Relaxed structures: R-3c Zr3O(0001) on Pmc21 AlGaN2(100) [wurtzite (11-20)]

2 cells of Zr3O(0001) on 2 of AlGaN2(100), with [1-210] along [010]; the film is strained by +4.1% and −3.7% in the plane and +0.2% along its normal. The learned potential PET-MAD placed the film on the substrate, for up to three pairs of terminations. DFT then relaxed up to 6 Å on each side of the interface, with the rest of the substrate held and the rest of the film rigid, and the same atoms of each slab alone.

The interface (24 Al, 24 Ga, 48 N, 10 O and 30 Zr atoms), relaxed in r2SCAN+rVV10:
136
Lattice="0 5.4351 0 -10.1755 0 0 0 0 44.8" pbc="T T F"
N -6.941 1.844 7.118
N -1.853 1.844 7.118
N -9.486 3.591 7.118
N -4.398 3.591 7.118
Al -5.182 1.993 7.33
Al -0.094 1.993 7.33
Al -7.726 3.441 7.333
Al -2.639 3.441 7.333
Ga -7.622 0.9 8.634
Ga -2.534 0.9 8.634
Ga -10.166 4.534 8.635
Ga -5.078 4.534 8.635
N -9.578 0.937 8.686
N -4.49 0.937 8.686
N -7.035 4.497 8.688
N -1.947 4.497 8.688
Al -10.173 1.819 10.276
N -6.981 1.841 10.252
Al -5.085 1.819 10.276
N -1.893 1.841 10.252
N -9.526 3.593 10.252
Al -7.63 3.615 10.277
N -4.438 3.593 10.252
Al -2.542 3.615 10.277
N -9.587 0.94 11.829
Ga -7.629 0.913 11.826
N -4.5 0.94 11.829
Ga -2.541 0.913 11.826
Ga -10.172 4.521 11.826
N -7.043 4.494 11.83
Ga -5.084 4.521 11.826
N -1.956 4.494 11.83
Al -5.088 1.816 13.395
Al 0 1.816 13.395
N -6.976 1.854 13.395
N -1.889 1.854 13.395
N -9.52 3.581 13.395
Al -7.632 3.619 13.395
N -4.433 3.581 13.395
Al -2.544 3.619 13.395
N -9.595 0.944 14.965
Ga -7.634 0.915 14.965
N -4.507 0.944 14.965
Ga -2.546 0.915 14.965
N -7.051 4.491 14.965
Ga -5.09 4.52 14.965
N -1.963 4.491 14.965
Ga -0.002 4.52 14.965
Al -5.088 1.816 16.536
Al 0 1.816 16.536
N -6.976 1.854 16.536
N -1.889 1.854 16.536
N -9.52 3.581 16.536
Al -7.632 3.619 16.536
N -4.433 3.581 16.536
Al -2.544 3.619 16.536
N -9.595 0.944 18.107
Ga -7.634 0.915 18.107
N -4.507 0.944 18.107
Ga -2.546 0.915 18.107
N -7.051 4.491 18.107
Ga -5.09 4.52 18.107
N -1.963 4.491 18.107
Ga -0.002 4.52 18.107
Al -7.648 3.619 19.637
Al -5.086 1.82 19.682
N -1.891 1.836 19.691
Al -0.003 1.805 19.693
N -6.981 1.865 19.657
N -9.541 3.58 19.678
N -4.417 3.581 19.666
Al -2.531 3.612 19.714
N -7.013 4.542 21.13
Ga -7.649 0.924 21.215
Ga -5.063 4.529 21.217
N -9.609 0.922 21.277
N -4.494 0.944 21.254
Ga -2.547 0.899 21.264
Ga -0.031 4.509 21.264
N -1.982 4.461 21.352
Al -7.58 3.645 22.622
N -6.939 1.916 22.71
N -9.46 3.507 22.722
Al -5.067 1.797 22.845
N -1.923 1.817 22.85
N -4.47 3.586 22.804
Al -0.031 1.781 22.883
Al -2.577 3.598 22.998
N -7.24 4.697 24.157
Ga -5.256 4.45 24.337
Ga -2.579 0.881 24.427
Ga -7.59 1.234 24.369
Ga -9.287 4.359 24.417
N -4.589 0.945 24.474
N -9.63 0.964 24.485
N -2.251 4.291 24.783
Zr -0.704 5.325 26.216
Zr -5.651 2.175 26.35
Zr -2.159 2.751 26.439
Zr -7.189 4.812 26.408
Zr -9.066 2.355 26.466
Zr -3.98 5.138 26.555
O -0.633 1.463 27.681
O -5.677 3.997 27.752
Zr -9.108 0.351 28.855
Zr -4.057 3.041 28.912
Zr -2.228 0.412 28.972
Zr -7.318 3.06 29.047
Zr -5.558 0.321 29.133
Zr -0.435 3.118 29.093
O -3.906 1.337 30.301
O -8.997 4.085 30.298
Zr -2.275 2.329 31.523
Zr -7.362 5.046 31.523
Zr -5.587 2.324 31.599
Zr -0.499 5.042 31.599
Zr -8.89 2.332 31.671
Zr -3.802 5.05 31.671
O -7.283 1.352 32.896
O -2.196 4.07 32.896
Zr -5.641 0.366 34.099
Zr -0.553 3.083 34.099
Zr -8.933 0.37 34.184
Zr -3.845 3.088 34.184
Zr -2.045 0.363 34.276
Zr -7.133 3.081 34.276
O -0.426 1.349 35.44
O -5.514 4.067 35.44
Zr -8.953 2.359 36.618
Zr -3.865 5.077 36.618
Zr -2.157 2.316 36.714
Zr -7.244 5.033 36.714
Zr -5.354 2.297 36.809
Zr -0.266 5.014 36.809
O -3.737 1.398 37.723
O -8.825 4.115 37.723

The strained slab of R-3c Zr3O(0001) alone (10 O and 30 Zr atoms), relaxed in r2SCAN+rVV10:
40
Lattice="0 5.4351 0 -10.1755 0 0 0 0 25.6" pbc="T T F"
Zr -5.691 2.29 7.137
Zr -0.603 5.006 7.139
Zr -9.063 2.342 7.276
Zr -2.148 2.326 7.286
Zr -7.237 5.044 7.286
Zr -3.976 5.062 7.277
O -0.562 1.311 8.5
O -5.65 4.028 8.5
Zr -9.08 0.319 9.644
Zr -3.993 3.036 9.643
Zr -2.205 0.349 9.741
Zr -7.293 3.067 9.741
Zr -5.508 0.346 9.833
Zr -0.42 3.064 9.832
O -3.877 1.325 11.044
O -8.965 4.043 11.044
Zr -2.241 2.3 12.277
Zr -7.329 5.018 12.277
Zr -8.857 2.303 12.425
Zr -5.553 2.296 12.353
Zr -3.769 5.021 12.425
Zr -0.466 5.013 12.353
O -7.25 1.323 13.651
O -2.162 4.041 13.651
Zr -8.9 0.342 14.939
Zr -5.608 0.337 14.854
Zr -3.812 3.059 14.939
Zr -0.52 3.054 14.854
Zr -2.011 0.335 15.03
Zr -7.099 3.052 15.03
O -0.393 1.32 16.194
O -5.481 4.038 16.194
Zr -8.919 2.33 17.372
Zr -3.831 5.048 17.372
Zr -2.123 2.287 17.468
Zr -7.211 5.005 17.468
Zr -5.321 2.268 17.564
Zr -0.233 4.985 17.564
O -3.704 1.369 18.478
O -8.792 4.087 18.478

The interface (24 Al, 24 Ga, 48 N, 10 O and 30 Zr atoms), relaxed in r2SCAN+rVV10:
136
Lattice="0 5.4351 0 -10.1755 0 0 0 0 44.8" pbc="T T F"
N -9.56 0.947 7.104
N -4.472 0.947 7.104
N -7.017 4.485 7.105
N -1.93 4.485 7.105
Ga -7.752 0.736 7.284
Ga -2.664 0.736 7.284
Ga -5.208 4.695 7.284
Ga -0.12 4.695 7.284
Al -10.172 1.836 8.612
N -6.972 1.845 8.637
Al -5.084 1.836 8.612
N -1.884 1.845 8.637
N -9.519 3.588 8.638
Al -7.631 3.597 8.611
N -4.431 3.588 8.638
Al -2.543 3.597 8.611
Ga -7.635 0.906 10.238
Ga -2.547 0.906 10.238
N -9.597 0.953 10.214
N -4.509 0.953 10.214
N -7.054 4.481 10.213
Ga -5.092 4.528 10.238
N -1.966 4.481 10.213
Ga -0.004 4.528 10.238
N -6.981 1.85 11.787
Al -5.09 1.818 11.789
N -1.894 1.85 11.787
Al -0.002 1.818 11.789
N -9.526 3.585 11.788
Al -7.634 3.617 11.789
N -4.438 3.585 11.788
Al -2.546 3.617 11.789
N -9.595 0.944 13.357
Ga -7.634 0.915 13.357
N -4.507 0.944 13.357
Ga -2.546 0.915 13.357
N -7.051 4.491 13.357
Ga -5.09 4.52 13.357
N -1.963 4.491 13.357
Ga -0.002 4.52 13.357
Al -5.088 1.816 14.927
Al 0 1.816 14.927
N -6.976 1.854 14.927
N -1.889 1.854 14.927
N -9.52 3.581 14.927
Al -7.632 3.619 14.927
N -4.433 3.581 14.927
Al -2.544 3.619 14.927
N -9.595 0.944 16.498
Ga -7.634 0.915 16.498
N -4.507 0.944 16.498
Ga -2.546 0.915 16.498
N -7.051 4.491 16.498
Ga -5.09 4.52 16.498
N -1.963 4.491 16.498
Ga -0.002 4.52 16.498
Al -5.088 1.816 18.069
Al 0 1.816 18.069
N -6.976 1.854 18.069
N -1.889 1.854 18.069
N -9.52 3.581 18.069
Al -7.632 3.619 18.069
N -4.433 3.581 18.069
Al -2.544 3.619 18.069
N -9.585 0.944 19.633
Ga -7.63 0.908 19.638
N -4.5 0.939 19.632
Ga -2.541 0.924 19.638
Ga -10.173 4.525 19.643
N -7.041 4.487 19.638
N -1.957 4.507 19.62
Ga -5.082 4.517 19.652
Al -10.166 1.83 21.194
N -6.973 1.832 21.221
Al -5.084 1.808 21.196
N -1.878 1.882 21.192
N -9.511 3.597 21.226
Al -7.623 3.602 21.194
N -4.43 3.578 21.244
Al -2.538 3.64 21.18
N -4.486 0.911 22.734
N -1.929 4.577 22.692
Ga -7.607 0.884 22.804
N -9.566 0.955 22.753
Ga -2.535 0.981 22.787
Ga -10.151 4.539 22.818
N -7.032 4.454 22.771
Ga -5.079 4.491 22.858
Al -2.485 3.782 24.249
Al -4.987 1.748 24.314
Al -0.046 1.822 24.302
N -1.918 1.952 24.333
Al -7.648 3.484 24.268
N -6.915 1.752 24.415
N -9.536 3.626 24.437
N -4.421 3.599 24.526
Zr -7.884 0.259 26.131
Zr -2.909 2.348 26.416
Zr -4.26 5.061 26.436
Zr -6.186 2.796 26.548
Zr -1.047 5.373 26.502
Zr -9.36 2.966 26.68
O -7.834 1.669 27.755
O -2.784 4.175 27.777
Zr -6.165 0.564 28.864
Zr -1.141 3.243 28.913
Zr -9.473 0.57 28.984
Zr -4.393 3.279 29.105
Zr -2.625 0.509 29.157
Zr -7.643 3.291 29.222
O -0.969 1.545 30.321
O -6.043 4.327 30.349
Zr -2.648 2.546 31.636
Zr -9.511 2.551 31.56
Zr -7.736 5.264 31.636
Zr -4.423 5.268 31.56
Zr -5.951 2.554 31.709
Zr -0.863 5.272 31.709
O -4.344 1.574 32.934
O -9.432 4.292 32.934
Zr -2.702 0.588 34.137
Zr -7.79 3.305 34.137
Zr -5.994 0.592 34.222
Zr -0.906 3.31 34.222
Zr -9.281 0.585 34.313
Zr -4.194 3.303 34.313
O -7.663 1.571 35.477
O -2.575 4.289 35.477
Zr -6.014 2.581 36.656
Zr -0.926 5.299 36.656
Zr -9.393 2.538 36.752
Zr -2.415 2.518 36.847
Zr -7.503 5.236 36.847
Zr -4.305 5.255 36.752
O -0.798 1.62 37.761
O -5.886 4.337 37.761

The interface (24 Al, 24 Ga, 48 N, 10 O and 30 Zr atoms), relaxed in r2SCAN+rVV10:
136
Lattice="0 5.4351 0 -10.1755 0 0 0 0 43.2" pbc="T T F"
N -9.56 0.947 6.638
N -4.472 0.947 6.638
N -7.017 4.485 6.639
N -1.93 4.485 6.639
Ga -7.752 0.736 6.818
Ga -2.664 0.736 6.818
Ga -5.208 4.695 6.818
Ga -0.12 4.695 6.818
Al -10.172 1.836 8.146
Al -5.084 1.836 8.146
Al -7.631 3.597 8.145
Al -2.543 3.597 8.145
N -6.972 1.845 8.171
N -1.884 1.845 8.171
N -9.519 3.588 8.172
N -4.431 3.588 8.172
N -9.597 0.953 9.748
N -4.509 0.953 9.748
N -7.054 4.481 9.747
N -1.966 4.481 9.747
Ga -7.635 0.906 9.771
Ga -2.547 0.906 9.771
Ga -5.092 4.528 9.772
Ga -0.004 4.528 9.772
N -6.981 1.85 11.321
Al -5.09 1.818 11.323
N -1.894 1.85 11.321
Al -0.002 1.818 11.323
N -9.526 3.585 11.322
Al -7.634 3.617 11.322
N -4.438 3.585 11.322
Al -2.546 3.617 11.322
N -9.595 0.944 12.891
Ga -7.634 0.915 12.891
N -4.507 0.944 12.891
Ga -2.546 0.915 12.891
N -7.051 4.491 12.891
Ga -5.09 4.52 12.891
N -1.963 4.491 12.891
Ga -0.002 4.52 12.891
Al -5.088 1.816 14.461
Al 0 1.816 14.461
N -6.976 1.854 14.461
N -1.889 1.854 14.461
N -9.52 3.581 14.461
Al -7.632 3.619 14.461
N -4.433 3.581 14.461
Al -2.544 3.619 14.461
N -9.595 0.944 16.032
Ga -7.634 0.915 16.032
N -4.507 0.944 16.032
Ga -2.546 0.915 16.032
N -7.051 4.491 16.032
Ga -5.09 4.52 16.032
N -1.963 4.491 16.032
Ga -0.002 4.52 16.032
Al -5.088 1.816 17.603
Al 0 1.816 17.603
N -6.976 1.854 17.603
N -1.889 1.854 17.603
N -9.52 3.581 17.603
Al -7.632 3.619 17.603
N -4.433 3.581 17.603
Al -2.544 3.619 17.603
N -9.588 0.931 19.159
Ga -7.627 0.923 19.186
Ga -2.544 0.915 19.181
N -4.501 0.951 19.181
Ga -10.172 4.514 19.169
N -7.04 4.505 19.153
Ga -5.085 4.527 19.183
N -1.956 4.495 19.156
Al -10.169 1.794 20.727
N -9.508 3.555 20.72
Al -7.617 3.634 20.712
Al -2.547 3.614 20.705
Al -5.082 1.834 20.756
N -1.891 1.843 20.768
N -6.97 1.867 20.761
N -4.434 3.607 20.769
N -9.555 0.867 22.25
N -1.931 4.501 22.238
N -4.51 0.976 22.342
Ga -10.166 4.468 22.301
N -7.03 4.541 22.254
Ga -2.558 0.9 22.366
Ga -7.597 0.958 22.379
Ga -5.072 4.546 22.389
Al -2.508 3.542 23.688
Al -7.715 3.649 23.72
Al -10.143 1.659 23.807
Al -5.112 1.923 23.892
N -9.562 3.481 23.851
N -4.347 3.638 23.945
N -1.861 1.794 23.965
N -7.008 1.953 23.973
O -7.106 4.609 25.132
O -2.036 4.23 25.265
Zr -0.173 3.375 25.944
Zr -1.735 0.713 26.047
Zr -5.416 0.132 26.147
Zr -8.616 0.335 26.167
Zr -3.744 3.049 26.19
Zr -6.834 2.808 26.319
O -0.316 4.891 27.439
O -5.286 1.926 27.541
Zr -8.747 3.795 28.645
Zr -3.642 1.025 28.672
Zr -6.936 1.013 28.845
Zr -1.855 3.795 28.811
Zr -0.076 1.11 28.855
Zr -5.166 3.739 28.894
O -8.628 2.08 30.061
O -3.54 4.768 30.067
Zr -1.896 0.319 31.288
Zr -6.983 3.036 31.288
Zr -8.511 0.322 31.437
Zr -5.208 0.314 31.364
Zr -3.423 3.04 31.437
Zr -0.12 3.032 31.364
O -1.789 2.054 32.662
O -6.877 4.772 32.662
Zr -0.154 1.056 33.845
Zr -5.242 3.774 33.845
Zr -6.744 1.062 34.047
Zr -3.457 1.082 33.961
Zr -8.545 3.8 33.961
Zr -1.657 3.78 34.047
O -5.107 2.039 35.198
O -0.019 4.757 35.198
Zr -8.597 0.324 36.428
Zr -3.509 3.042 36.428
Zr -1.661 0.387 36.452
Zr -6.749 3.105 36.452
Zr -5.082 0.293 36.59
Zr -10.169 3.011 36.59

The strained slab of R-3c Zr3O(0001) alone (10 O and 30 Zr atoms), relaxed in r2SCAN+rVV10:
40
Lattice="0 5.4351 0 -10.1755 0 0 0 0 25.6" pbc="T T F"
O -1.964 2.094 7.099
O -7.051 4.812 7.099
Zr -5.428 0.286 7.959
Zr -0.34 3.003 7.959
Zr -8.619 0.276 8.126
Zr -3.532 2.994 8.126
Zr -1.765 0.323 8.203
Zr -6.853 3.041 8.203
O -5.261 2.012 9.392
O -0.173 4.73 9.392
Zr -3.625 1.021 10.539
Zr -8.712 3.739 10.539
Zr -6.897 1.02 10.657
Zr -0.041 1.046 10.734
Zr -1.81 3.737 10.657
Zr -5.129 3.764 10.734
O -8.584 2.023 11.944
O -3.497 4.74 11.944
Zr -5.178 0.277 13.249
Zr -1.866 0.281 13.174
Zr -6.954 2.998 13.174
Zr -0.091 2.994 13.249
Zr -8.482 0.284 13.322
Zr -3.394 3.002 13.322
O -1.759 2.017 14.547
O -6.847 4.734 14.547
Zr -0.125 1.018 15.731
Zr -5.212 3.736 15.731
Zr -3.428 1.044 15.846
Zr -8.516 3.762 15.846
Zr -6.715 1.025 15.933
Zr -1.627 3.742 15.933
O -5.077 2.002 17.083
O -10.165 4.719 17.083
Zr -8.568 0.286 18.313
Zr -1.632 0.349 18.337
Zr -3.48 3.004 18.313
Zr -6.72 3.067 18.337
Zr -5.052 0.256 18.475
Zr -10.14 2.973 18.475
